Relaxed surfaces of K2Sn2O3 (R-3m)

Miller indices refer to the conventional cell with roughly a = 6.0 Å, c = 14.3 Å. A slab's termination, or an adsorbate's site, needn't be the most stable one. Unless it was free, the lattice is the bulk crystal's, which may come from another functional.

A (0001) slab (12 K, 18 O and 12 Sn atoms), relaxed in r2SCAN with the first 16 atoms held:
42
Lattice="6.0136 0 0 0 10.4159 0 0 0 29.8248" pbc="T T F"
K 0 3.472 12.535
K 3.007 8.68 12.535
Sn 3.007 1.736 13.843
Sn 0 6.944 13.843
K 0 0 14.912
O 3.007 0 14.912
O 1.503 2.604 14.912
O 4.51 2.604 14.912
O 0 5.208 14.912
K 3.007 5.208 14.912
O 1.503 7.812 14.912
O 4.51 7.812 14.912
Sn 0 3.472 15.982
Sn 3.007 8.68 15.982
K 3.007 1.736 17.29
K 0 6.944 17.29
K 0 0.022 7.932
Sn 0 3.525 9.075
Sn 3.007 8.584 9.052
O 0 1.687 10.026
O 1.485 9.573 10.006
O 4.529 9.573 10.006
K 3.007 1.829 10.124
K 0 6.853 10.162
O 1.461 4.292 10.27
O 4.553 4.292 10.27
O 3.007 7.021 10.329
Sn 3.007 5.19 11.236
Sn 0 10.402 11.155
Sn 3.007 5.226 18.589
Sn 0 0.014 18.669
O 3.007 3.395 19.496
O 1.461 6.124 19.555
O 4.553 6.124 19.555
K 0 3.563 19.663
K 3.007 8.587 19.701
O 1.485 0.843 19.819
O 4.529 0.843 19.819
O 0 8.728 19.799
Sn 0 6.891 20.75
Sn 3.007 1.832 20.773
K 0 10.394 21.893

A (0001) slab (6 K, 9 O and 6 Sn atoms), relaxed in r2SCAN with the first 7 atoms held:
21
Lattice="6.0136 0 0 -3.0068 5.2079 0 0 0 28.5168" pbc="T T F"
K 0 3.472 12.535
Sn 3.007 1.736 13.843
K 0 0 14.912
O 3.007 0 14.912
O -1.503 2.604 14.912
O 1.503 2.604 14.912
Sn 0 3.472 15.982
K 0 0 7.893
Sn 0 3.472 8.998
O 0 1.714 10.036
O -1.523 4.351 10.036
O 1.523 4.351 10.036
K 3.007 1.736 10.188
Sn 0 0 11.182
K 3.007 1.736 17.364
Sn 0 0 18.634
O 1.547 0.893 19.545
O 4.467 0.893 19.545
O 3.007 3.422 19.545
K 0 3.472 19.851
Sn 3.007 1.736 20.703

A (10-17) slab (24 K, 36 O and 24 Sn atoms), relaxed in r2SCAN with the first 34 atoms held:
84
Lattice="12.0272 0 0 -3.0068 13.0491 0 0 0 26.9464" pbc="T T F"
O 1.503 5.774 11.575
O 4.51 5.774 11.575
O 7.517 5.774 11.575
O 10.524 5.774 11.575
K 0 12.299 11.575
K 6.014 12.299 11.575
Sn 0 1.343 12.161
Sn 6.014 1.343 12.161
O 0 3.349 12.524
K 3.007 3.349 12.524
O 6.014 3.349 12.524
K 9.02 3.349 12.524
Sn 0 5.356 12.888
Sn 6.014 5.356 12.888
O 1.503 0.924 13.473
O 4.51 0.924 13.473
O 7.517 0.924 13.473
O 10.524 0.924 13.473
K 3.007 7.449 13.473
K 9.02 7.449 13.473
Sn 0 9.542 14.059
Sn 6.014 9.542 14.059
O 0 11.548 14.422
K 3.007 11.548 14.422
O 6.014 11.548 14.422
K 9.02 11.548 14.422
Sn 3.007 0.506 14.785
Sn 9.02 0.506 14.785
K 0 2.599 15.371
K 6.014 2.599 15.371
O -1.503 9.124 15.371
O 1.503 9.124 15.371
O 4.51 9.124 15.371
O 7.517 9.124 15.371
K 2.657 8.84 7.787
Sn -0.316 10.922 8.338
Sn 5.906 10.924 8.263
O -0.347 12.964 8.592
K 5.4 0.07 8.819
O 5.286 12.8 8.895
K 8.572 12.937 8.917
Sn 8.341 1.742 9.139
Sn 2.339 1.841 9.078
O 4.43 9.932 9.259
O 1.466 10.611 9.406
O 7.314 10.698 9.768
K -0.397 3.972 9.872
K 5.7 4.035 9.869
O -1.507 10.661 9.949
O 10.019 1.905 10.093
O 3.968 2.115 10.077
Sn 2.967 6.245 10.287
Sn 8.999 6.247 10.262
K 6.074 8.162 10.592
K -0.128 8.235 10.707
Sn 3.021 10.212 10.732
O 2.685 8.213 10.755
O 8.941 8.198 10.812
Sn 8.867 10.21 11.041
Sn 2.853 4.688 15.909
O 2.927 6.7 16.14
Sn 9.034 4.685 16.206
K 5.879 6.66 16.238
O 8.697 6.684 16.193
K 0.068 6.739 16.36
Sn 8.981 8.648 16.659
Sn 2.985 8.657 16.687
O 3.958 12.821 16.826
O -2 12.963 16.888
O 4.508 4.233 16.998
K -0.363 10.914 17.079
K 5.664 10.878 17.07
O 1.302 4.195 17.183
O 7.482 4.283 17.532
O 10.445 4.957 17.678
Sn 11.347 0.096 17.817
Sn 5.349 0.02 17.855
K 2.551 1.952 18.036
K 8.41 1.784 18.124
O 11.309 2.089 18.053
O 5.67 1.937 18.37
Sn 5.7 3.98 18.608
Sn -0.109 3.969 18.683
K 8.674 6.048 19.157

A (01-15) slab (20 K, 30 O and 20 Sn atoms), relaxed in r2SCAN with the first 22 atoms held:
70
Lattice="6.0136 0 0 0 19.794 0 0 0 28.0706" pbc="T T F"
Sn 3.007 4.321 12.054
Sn 0 14.218 12.054
O 0 0.762 12.784
K 3.007 0.762 12.784
K 0 10.659 12.784
O 3.007 10.659 12.784
Sn 0 7.1 13.514
Sn 3.007 16.997 13.514
K 0 3.427 14.035
O 1.503 8.375 14.035
O 4.51 8.375 14.035
K 3.007 13.324 14.035
O 1.503 18.272 14.035
O 4.51 18.272 14.035
Sn 3.007 9.65 14.556
Sn 0 19.547 14.556
O 0 6.091 15.286
K 3.007 6.091 15.286
K 0 15.988 15.286
O 3.007 15.988 15.286
Sn 3.007 2.533 16.017
Sn 0 12.43 16.017
K 0 19.549 7.755
O 3.007 0.257 8.034
Sn 0 16.25 8.484
Sn 3.007 6.411 8.566
Sn 0 8.758 8.894
K 3.007 2.545 9.112
O 1.451 17.507 9.131
O 4.562 17.507 9.131
K 0 12.7 9.165
O 1.458 7.53 9.393
O 4.555 7.53 9.393
Sn 3.007 18.817 9.558
O 3.007 5.164 10.166
O 0 15.12 10.248
K 3.007 15.431 10.172
K 0 5.297 10.355
Sn 0 1.768 11.027
Sn 3.007 11.654 11.008
O 1.474 12.887 11.52
O 4.54 12.887 11.52
K 0 17.914 11.477
O 1.496 3.046 11.596
O 4.517 3.046 11.596
K 3.007 7.975 11.627
K 3.007 18.672 16.444
O 1.496 3.807 16.474
O 4.517 3.807 16.474
K 0 8.733 16.594
O 1.474 13.76 16.551
O 4.54 13.76 16.551
Sn 0 5.085 17.044
Sn 3.007 14.993 17.063
K 0 1.556 17.716
O 0 11.527 17.823
O 3.007 1.69 17.904
K 3.007 11.216 17.899
Sn 3.007 7.831 18.513
O 1.458 19.117 18.678
O 4.555 19.117 18.678
O 1.451 9.14 18.94
O 4.562 9.14 18.94
K 0 13.947 18.905
K 3.007 4.309 18.958
Sn 0 17.89 19.177
Sn 3.007 0.443 19.505
Sn 0 10.397 19.586
O 3.007 6.597 20.037
K 0 7.099 20.316
